Relaxed crystal structures

Ag4SnSe4 (Cmcm), relaxed in r2SCAN+rVV10:
{"group": "Cmcm", "cell": {"a": 11.081, "b": 9.326, "c": 8.761}, "sites": [["Ag", "8e", 0.1769, 0, 0], ["Ag", "8g", 0.1439, 0.2148, 0.25], ["Sn", "4c", 0, 0.6442, 0.25], ["Se", "8f", 0, 0.1983, 0.5117], ["Se", "8g", 0.1938, 0.4935, 0.25]]}

Ag32Sn7MoSe32 (Cm), relaxed in r2SCAN+rVV10:
{"group": "Cm", "cell": {"a": 17.647, "b": 21.61, "c": 12.64, "beta": 133.8}, "sites": [["Ag", "4b", 0, 0.0752, 0], ["Ag", "4b", 0.0109, 0.4182, 0.0008], ["Ag", "4b", 0.1573, 0.1607, 0.6558], ["Ag", "4b", 0.1626, 0.34, 0.6512], ["Ag", "4b", 0.2174, 0.0873, 0.2858], ["Ag", "4b", 0.2186, 0.413, 0.2982], ["Ag", "4b", 0.2257, 0.3288, 0.9436], ["Ag", "4b", 0.2299, 0.1718, 0.9461], ["Ag", "4b", 0.2446, 0.3331, 0.5038], ["Ag", "4b", 0.2504, 0.1692, 0.4991], ["Ag", "4b", 0.4024, 0.411, 0.1611], ["Ag", "4b", 0.4035, 0.0857, 0.1551], ["Ag", "4b", 0.4621, 0.3423, 0.7853], ["Ag", "4b", 0.4715, 0.1635, 0.7796], ["Ag", "4b", 0.4764, 0.4197, 0.446], ["Ag", "4b", 0.4769, 0.0786, 0.4399], ["Sn", "2a", 0.144, 0, 0.8557], ["Sn", "2a", 0.2613, 0, 0.5885], ["Sn", "2a", 0.647, 0, 0.8569], ["Sn", "4b", 0.0077, 0.2482, 0.0815], ["Sn", "4b", 0.3911, 0.2501, 0.3585], ["Mo", "2a", 0.7553, 0, 0.5566], ["Se", "2a", 0.0599, 0, 0.3933], ["Se", "2a", 0.1422, 0, 0.0563], ["Se", "2a", 0.33, 0, 0.965], ["Se", "2a", 0.3341, 0, 0.4716], ["Se", "2a", 0.5642, 0, 0.3888], ["Se", "2a", 0.6429, 0, 0.0558], ["Se", "2a", 0.8378, 0, 0.9814], ["Se", "2a", 0.8432, 0, 0.4724], ["Se", "4b", 0.061, 0.1033, 0.7177], ["Se", "4b", 0.0614, 0.3505, 0.2226], ["Se", "4b", 0.064, 0.1473, 0.2274], ["Se", "4b", 0.0639, 0.3982, 0.7119], ["Se", "4b", 0.0781, 0.2491, 0.4691], ["Se", "4b", 0.0799, 0.2467, 0.9645], ["Se", "4b", 0.304, 0.3516, 0.2138], ["Se", "4b", 0.3067, 0.2515, 0.8838], ["Se", "4b", 0.3091, 0.1477, 0.2152], ["Se", "4b", 0.3131, 0.4119, 0.7192], ["Se", "4b", 0.3217, 0.1018, 0.7334], ["Se", "4b", 0.3804, 0.2532, 0.5505]]}

Ag32Sn7IrSe32 (Cm), relaxed in r2SCAN+rVV10:
{"group": "Cm", "cell": {"a": 17.753, "b": 21.409, "c": 12.668, "beta": 134.2}, "sites": [["Ag", "4b", 0, 0.0723, 0], ["Ag", "4b", 0.007, 0.0815, 0.5376], ["Ag", "4b", 0.0101, 0.4263, 0.546], ["Ag", "4b", 0.0163, 0.3361, 0.2073], ["Ag", "4b", 0.0338, 0.154, 0.2097], ["Ag", "4b", 0.0835, 0.4146, 0.8279], ["Ag", "4b", 0.0923, 0.0894, 0.8287], ["Ag", "4b", 0.2406, 0.332, 0.4928], ["Ag", "4b", 0.2502, 0.1723, 0.4887], ["Ag", "4b", 0.2539, 0.325, 0.0358], ["Ag", "4b", 0.2683, 0.0831, 0.6747], ["Ag", "4b", 0.2677, 0.1743, 0.0394], ["Ag", "4b", 0.2774, 0.4137, 0.7102], ["Ag", "4b", 0.3268, 0.3381, 0.326], ["Ag", "4b", 0.3302, 0.157, 0.3487], ["Ag", "4b", 0.4736, 0.0803, 0.986], ["Sn", "2a", 0.3431, 0, 0.1346], ["Sn", "2a", 0.7269, 0, 0.4006], ["Sn", "2a", 0.8439, 0, 0.1311], ["Sn", "4b", 0.1006, 0.2499, 0.6307], ["Sn", "4b", 0.4831, 0.2534, 0.9094], ["Ir", "2a", 0.2324, 0, 0.4511], ["Se", "2a", 0.1291, 0, 0.5043], ["Se", "2a", 0.1523, 0, 0.0098], ["Se", "2a", 0.3401, 0, 0.9287], ["Se", "2a", 0.4203, 0, 0.5977], ["Se", "2a", 0.6556, 0, 0.5183], ["Se", "2a", 0.6582, 0, 0.021], ["Se", "2a", 0.8508, 0, 0.9365], ["Se", "2a", 0.9283, 0, 0.5952], ["Se", "4b", 0.1092, 0.2476, 0.4372], ["Se", "4b", 0.1652, 0.398, 0.2525], ["Se", "4b", 0.1803, 0.3536, 0.7721], ["Se", "4b", 0.1849, 0.0837, 0.2884], ["Se", "4b", 0.1846, 0.244, 0.108], ["Se", "4b", 0.1888, 0.1465, 0.771], ["Se", "4b", 0.4124, 0.257, 0.0272], ["Se", "4b", 0.4153, 0.2523, 0.5238], ["Se", "4b", 0.4252, 0.1034, 0.2767], ["Se", "4b", 0.4252, 0.3948, 0.2666], ["Se", "4b", 0.4289, 0.3551, 0.7642], ["Se", "4b", 0.43, 0.1492, 0.771]]}

Ag32Sn7RuSe32 (Cm), relaxed in r2SCAN+rVV10:
{"group": "Cm", "cell": {"a": 17.664, "b": 21.574, "c": 12.657, "beta": 134.09}, "sites": [["Ag", "4b", 0, 0.0728, 0], ["Ag", "4b", 0.0137, 0.4252, 0.5567], ["Ag", "4b", 0.0235, 0.3354, 0.2181], ["Ag", "4b", 0.0254, 0.0812, 0.5534], ["Ag", "4b", 0.0357, 0.1545, 0.2124], ["Ag", "4b", 0.0889, 0.4139, 0.841], ["Ag", "4b", 0.0937, 0.0887, 0.8351], ["Ag", "4b", 0.2442, 0.331, 0.4992], ["Ag", "4b", 0.2513, 0.166, 0.4926], ["Ag", "4b", 0.2636, 0.3266, 0.0486], ["Ag", "4b", 0.271, 0.1704, 0.0591], ["Ag", "4b", 0.272, 0.0876, 0.6959], ["Ag", "4b", 0.2795, 0.4128, 0.7145], ["Ag", "4b", 0.3335, 0.1589, 0.3507], ["Ag", "4b", 0.3394, 0.3398, 0.3425], ["Ag", "4b", 0.4834, 0.0821, 0.9969], ["Sn", "2a", 0.3515, 0, 0.1435], ["Sn", "2a", 0.7364, 0, 0.4092], ["Sn", "2a", 0.8508, 0, 0.1405], ["Sn", "4b", 0.1056, 0.2508, 0.6403], ["Sn", "4b", 0.4878, 0.253, 0.9165], ["Ru", "2a", 0.2382, 0, 0.4397], ["Se", "2a", 0.152, 0, 0.5184], ["Se", "2a", 0.1598, 0, 0.0173], ["Se", "2a", 0.3514, 0, 0.9406], ["Se", "2a", 0.4259, 0, 0.6102], ["Se", "2a", 0.6643, 0, 0.0311], ["Se", "2a", 0.6638, 0, 0.5258], ["Se", "2a", 0.8531, 0, 0.9408], ["Se", "2a", 0.9392, 0, 0.6013], ["Se", "4b", 0.1161, 0.2457, 0.4485], ["Se", "4b", 0.1739, 0.3977, 0.2644], ["Se", "4b", 0.1845, 0.3541, 0.7808], ["Se", "4b", 0.186, 0.0849, 0.2834], ["Se", "4b", 0.1895, 0.248, 0.1165], ["Se", "4b", 0.195, 0.15, 0.7897], ["Se", "4b", 0.4172, 0.2556, 0.0352], ["Se", "4b", 0.4186, 0.2514, 0.53], ["Se", "4b", 0.432, 0.3538, 0.7701], ["Se", "4b", 0.4327, 0.1502, 0.7766], ["Se", "4b", 0.4344, 0.102, 0.2896], ["Se", "4b", 0.4339, 0.3963, 0.278]]}

Ag32Sn7OsSe32 (Cm), relaxed in r2SCAN+rVV10:
{"group": "Cm", "cell": {"a": 17.674, "b": 21.595, "c": 12.626, "beta": 134.03}, "sites": [["Ag", "4b", 0, 0.0734, 0], ["Ag", "4b", 0.0118, 0.4253, 0.5561], ["Ag", "4b", 0.0174, 0.0827, 0.551], ["Ag", "4b", 0.0211, 0.3355, 0.2148], ["Ag", "4b", 0.034, 0.1545, 0.2124], ["Ag", "4b", 0.0892, 0.4136, 0.8415], ["Ag", "4b", 0.0947, 0.089, 0.8382], ["Ag", "4b", 0.2427, 0.3313, 0.4969], ["Ag", "4b", 0.2521, 0.1695, 0.4914], ["Ag", "4b", 0.2632, 0.3262, 0.0473], ["Ag", "4b", 0.2718, 0.088, 0.6903], ["Ag", "4b", 0.2725, 0.1709, 0.0566], ["Ag", "4b", 0.2797, 0.4129, 0.7147], ["Ag", "4b", 0.3337, 0.1586, 0.3503], ["Ag", "4b", 0.3339, 0.3389, 0.3369], ["Ag", "4b", 0.4806, 0.0818, 0.9932], ["Sn", "2a", 0.3507, 0, 0.1421], ["Sn", "2a", 0.7336, 0, 0.4081], ["Sn", "2a", 0.8504, 0, 0.1403], ["Sn", "4b", 0.1052, 0.2504, 0.6394], ["Sn", "4b", 0.4872, 0.2534, 0.9151], ["Os", "2a", 0.2348, 0, 0.4388], ["Se", "2a", 0.1483, 0, 0.5173], ["Se", "2a", 0.1599, 0, 0.0194], ["Se", "2a", 0.349, 0, 0.937], ["Se", "2a", 0.4226, 0, 0.6082], ["Se", "2a", 0.6622, 0, 0.5266], ["Se", "2a", 0.6639, 0, 0.0301], ["Se", "2a", 0.8542, 0, 0.9417], ["Se", "2a", 0.9358, 0, 0.6018], ["Se", "4b", 0.1143, 0.2463, 0.4457], ["Se", "4b", 0.171, 0.3983, 0.2613], ["Se", "4b", 0.1833, 0.354, 0.7789], ["Se", "4b", 0.1857, 0.0854, 0.2849], ["Se", "4b", 0.1888, 0.2467, 0.1144], ["Se", "4b", 0.1927, 0.1486, 0.7847], ["Se", "4b", 0.4158, 0.2559, 0.033], ["Se", "4b", 0.4182, 0.2517, 0.5286], ["Se", "4b", 0.4309, 0.3539, 0.7679], ["Se", "4b", 0.4323, 0.3962, 0.2781], ["Se", "4b", 0.4329, 0.1506, 0.7754], ["Se", "4b", 0.4337, 0.1018, 0.2887]]}

Ag32RhSn7Se32 (Cm), relaxed in r2SCAN+rVV10:
{"group": "Cm", "cell": {"a": 17.758, "b": 21.37, "c": 12.686, "beta": 134.17}, "sites": [["Ag", "4b", 0, 0.0721, 0], ["Ag", "4b", 0.0131, 0.4251, 0.5467], ["Ag", "4b", 0.0144, 0.0788, 0.5392], ["Ag", "4b", 0.0205, 0.336, 0.2124], ["Ag", "4b", 0.0357, 0.1541, 0.2104], ["Ag", "4b", 0.0839, 0.4152, 0.827], ["Ag", "4b", 0.0909, 0.0891, 0.8254], ["Ag", "4b", 0.2431, 0.3315, 0.4953], ["Ag", "4b", 0.2502, 0.1684, 0.4906], ["Ag", "4b", 0.254, 0.3255, 0.0375], ["Ag", "4b", 0.2647, 0.174, 0.0407], ["Ag", "4b", 0.2711, 0.082, 0.6819], ["Ag", "4b", 0.2774, 0.4135, 0.7099], ["Ag", "4b", 0.3298, 0.1573, 0.3478], ["Ag", "4b", 0.3331, 0.3392, 0.3334], ["Ag", "4b", 0.4772, 0.0805, 0.9907], ["Rh", "2a", 0.2376, 0, 0.4532], ["Sn", "2a", 0.3439, 0, 0.1361], ["Sn", "2a", 0.7295, 0, 0.4024], ["Sn", "2a", 0.8444, 0, 0.1312], ["Sn", "4b", 0.1016, 0.2497, 0.6322], ["Sn", "4b", 0.4836, 0.2529, 0.9113], ["Se", "2a", 0.1325, 0, 0.5052], ["Se", "2a", 0.1525, 0, 0.0085], ["Se", "2a", 0.3434, 0, 0.933], ["Se", "2a", 0.4247, 0, 0.5984], ["Se", "2a", 0.6567, 0, 0.518], ["Se", "2a", 0.6588, 0, 0.0218], ["Se", "2a", 0.8504, 0, 0.9358], ["Se", "2a", 0.9309, 0, 0.5958], ["Se", "4b", 0.1122, 0.2468, 0.441], ["Se", "4b", 0.1686, 0.3977, 0.2558], ["Se", "4b", 0.1824, 0.3532, 0.7748], ["Se", "4b", 0.1852, 0.0831, 0.2869], ["Se", "4b", 0.1849, 0.2455, 0.1108], ["Se", "4b", 0.1912, 0.1471, 0.7756], ["Se", "4b", 0.414, 0.2564, 0.0302], ["Se", "4b", 0.4164, 0.2516, 0.5256], ["Se", "4b", 0.4256, 0.1038, 0.2768], ["Se", "4b", 0.4261, 0.3947, 0.2659], ["Se", "4b", 0.4301, 0.3549, 0.7666], ["Se", "4b", 0.4309, 0.1486, 0.7728]]}

Ag32Sn7WSe32 (Cm), relaxed in r2SCAN+rVV10:
{"group": "Cm", "cell": {"a": 17.644, "b": 21.639, "c": 12.626, "beta": 133.78}, "sites": [["Ag", "4b", 0, 0.0759, 0], ["Ag", "4b", 0.0129, 0.4185, 0.0027], ["Ag", "4b", 0.1603, 0.1611, 0.6586], ["Ag", "4b", 0.1618, 0.3399, 0.6514], ["Ag", "4b", 0.2172, 0.0873, 0.2857], ["Ag", "4b", 0.2197, 0.4126, 0.3016], ["Ag", "4b", 0.2247, 0.3287, 0.9445], ["Ag", "4b", 0.2299, 0.172, 0.9467], ["Ag", "4b", 0.2435, 0.3308, 0.5037], ["Ag", "4b", 0.2513, 0.1691, 0.5007], ["Ag", "4b", 0.4021, 0.4109, 0.1598], ["Ag", "4b", 0.4035, 0.086, 0.1553], ["Ag", "4b", 0.4628, 0.3424, 0.7847], ["Ag", "4b", 0.4728, 0.1636, 0.7815], ["Ag", "4b", 0.4772, 0.078, 0.4402], ["Ag", "4b", 0.4799, 0.4187, 0.4468], ["Sn", "2a", 0.1443, 0, 0.8558], ["Sn", "2a", 0.2625, 0, 0.5893], ["Sn", "2a", 0.6479, 0, 0.8582], ["Sn", "4b", 0.008, 0.2481, 0.0825], ["Sn", "4b", 0.3912, 0.2502, 0.3587], ["W", "2a", 0.7572, 0, 0.5599], ["Se", "2a", 0.0612, 0, 0.3935], ["Se", "2a", 0.141, 0, 0.0552], ["Se", "2a", 0.3307, 0, 0.9664], ["Se", "2a", 0.3345, 0, 0.471], ["Se", "2a", 0.5668, 0, 0.3908], ["Se", "2a", 0.6455, 0, 0.059], ["Se", "2a", 0.8384, 0, 0.9811], ["Se", "2a", 0.8443, 0, 0.4755], ["Se", "4b", 0.0613, 0.3505, 0.2228], ["Se", "4b", 0.0618, 0.1033, 0.7175], ["Se", "4b", 0.0639, 0.3985, 0.7124], ["Se", "4b", 0.0646, 0.1473, 0.2288], ["Se", "4b", 0.0785, 0.2489, 0.4698], ["Se", "4b", 0.0804, 0.2465, 0.9655], ["Se", "4b", 0.305, 0.3522, 0.2159], ["Se", "4b", 0.307, 0.2521, 0.8851], ["Se", "4b", 0.3097, 0.1477, 0.2162], ["Se", "4b", 0.3127, 0.4114, 0.7179], ["Se", "4b", 0.3235, 0.1014, 0.7355], ["Se", "4b", 0.3813, 0.2529, 0.5519]]}

Ag32Sn7ReSe32 (Cm), relaxed in r2SCAN+rVV10:
{"group": "Cm", "cell": {"a": 17.667, "b": 21.584, "c": 12.627, "beta": 133.91}, "sites": [["Ag", "4b", 0, 0.0711, 0], ["Ag", "4b", 0.0032, 0.1641, 0.3461], ["Ag", "4b", 0.0104, 0.4173, 0.0113], ["Ag", "4b", 0.0219, 0.4253, 0.5598], ["Ag", "4b", 0.0435, 0.0814, 0.5673], ["Ag", "4b", 0.1858, 0.1574, 0.2061], ["Ag", "4b", 0.1919, 0.3381, 0.2262], ["Ag", "4b", 0.241, 0.4128, 0.8434], ["Ag", "4b", 0.2485, 0.1723, 0.508], ["Ag", "4b", 0.2495, 0.087, 0.8722], ["Ag", "4b", 0.2577, 0.3252, 0.5116], ["Ag", "4b", 0.2682, 0.1725, 0.0668], ["Ag", "4b", 0.2794, 0.3313, 0.0632], ["Ag", "4b", 0.4269, 0.0895, 0.7213], ["Ag", "4b", 0.4301, 0.4133, 0.7167], ["Ag", "4b", 0.4887, 0.1556, 0.3455], ["Sn", "2a", 0.1756, 0, 0.421], ["Sn", "2a", 0.6714, 0, 0.4182], ["Sn", "2a", 0.7911, 0, 0.1531], ["Sn", "4b", 0.0341, 0.2526, 0.6449], ["Sn", "4b", 0.4181, 0.2501, 0.9216], ["Re", "2a", 0.2834, 0, 0.1158], ["Se", "2a", 0.0966, 0, 0.9488], ["Se", "2a", 0.1761, 0, 0.625], ["Se", "2a", 0.366, 0, 0.543], ["Se", "2a", 0.377, 0, 0.0459], ["Se", "2a", 0.5892, 0, 0.9573], ["Se", "2a", 0.6651, 0, 0.6146], ["Se", "2a", 0.8578, 0, 0.529], ["Se", "2a", 0.8603, 0, 0.0305], ["Se", "4b", 0.0879, 0.1495, 0.784], ["Se", "4b", 0.0904, 0.396, 0.2807], ["Se", "4b", 0.0911, 0.1014, 0.2731], ["Se", "4b", 0.0912, 0.3533, 0.7926], ["Se", "4b", 0.1051, 0.2514, 0.0319], ["Se", "4b", 0.1067, 0.2556, 0.5284], ["Se", "4b", 0.3312, 0.1473, 0.7803], ["Se", "4b", 0.3328, 0.2453, 0.446], ["Se", "4b", 0.3372, 0.0859, 0.2735], ["Se", "4b", 0.3377, 0.3533, 0.7799], ["Se", "4b", 0.3536, 0.3982, 0.3003], ["Se", "4b", 0.4093, 0.2469, 0.1159]]}

Ag32Sn7TcSe32 (Cm), relaxed in r2SCAN+rVV10:
{"group": "Cm", "cell": {"a": 17.74, "b": 21.394, "c": 12.694, "beta": 134.01}, "sites": [["Ag", "4b", 0, 0.0742, 0], ["Ag", "4b", 0.0162, 0.0782, 0.5421], ["Ag", "4b", 0.0245, 0.3368, 0.2148], ["Ag", "4b", 0.0261, 0.4228, 0.5522], ["Ag", "4b", 0.0384, 0.1567, 0.2128], ["Ag", "4b", 0.0893, 0.4157, 0.8289], ["Ag", "4b", 0.0929, 0.0894, 0.8282], ["Ag", "4b", 0.2462, 0.3314, 0.4972], ["Ag", "4b", 0.2538, 0.1688, 0.4955], ["Ag", "4b", 0.2592, 0.3272, 0.0443], ["Ag", "4b", 0.2669, 0.1743, 0.0414], ["Ag", "4b", 0.2773, 0.0823, 0.69], ["Ag", "4b", 0.2797, 0.4133, 0.7112], ["Ag", "4b", 0.3358, 0.1582, 0.3496], ["Ag", "4b", 0.3376, 0.3389, 0.3373], ["Ag", "4b", 0.4823, 0.0794, 0.995], ["Sn", "2a", 0.3441, 0, 0.1359], ["Sn", "2a", 0.733, 0, 0.405], ["Sn", "2a", 0.8488, 0, 0.1355], ["Sn", "4b", 0.104, 0.2492, 0.6342], ["Sn", "4b", 0.4872, 0.2515, 0.9138], ["Tc", "2a", 0.2447, 0, 0.4527], ["Se", "2a", 0.1407, 0, 0.5114], ["Se", "2a", 0.153, 0, 0.0091], ["Se", "2a", 0.3463, 0, 0.9359], ["Se", "2a", 0.4312, 0, 0.5938], ["Se", "2a", 0.66, 0, 0.5209], ["Se", "2a", 0.6627, 0, 0.0242], ["Se", "2a", 0.8547, 0, 0.9399], ["Se", "2a", 0.9336, 0, 0.6003], ["Se", "4b", 0.1144, 0.2473, 0.4427], ["Se", "4b", 0.173, 0.3979, 0.2591], ["Se", "4b", 0.1874, 0.0856, 0.2857], ["Se", "4b", 0.1879, 0.2461, 0.1123], ["Se", "4b", 0.1886, 0.3514, 0.7811], ["Se", "4b", 0.1924, 0.1466, 0.7763], ["Se", "4b", 0.4166, 0.2545, 0.0316], ["Se", "4b", 0.4187, 0.2513, 0.5282], ["Se", "4b", 0.4277, 0.1033, 0.2766], ["Se", "4b", 0.4313, 0.3951, 0.2708], ["Se", "4b", 0.4327, 0.3536, 0.7689], ["Se", "4b", 0.4355, 0.1474, 0.7753]]}
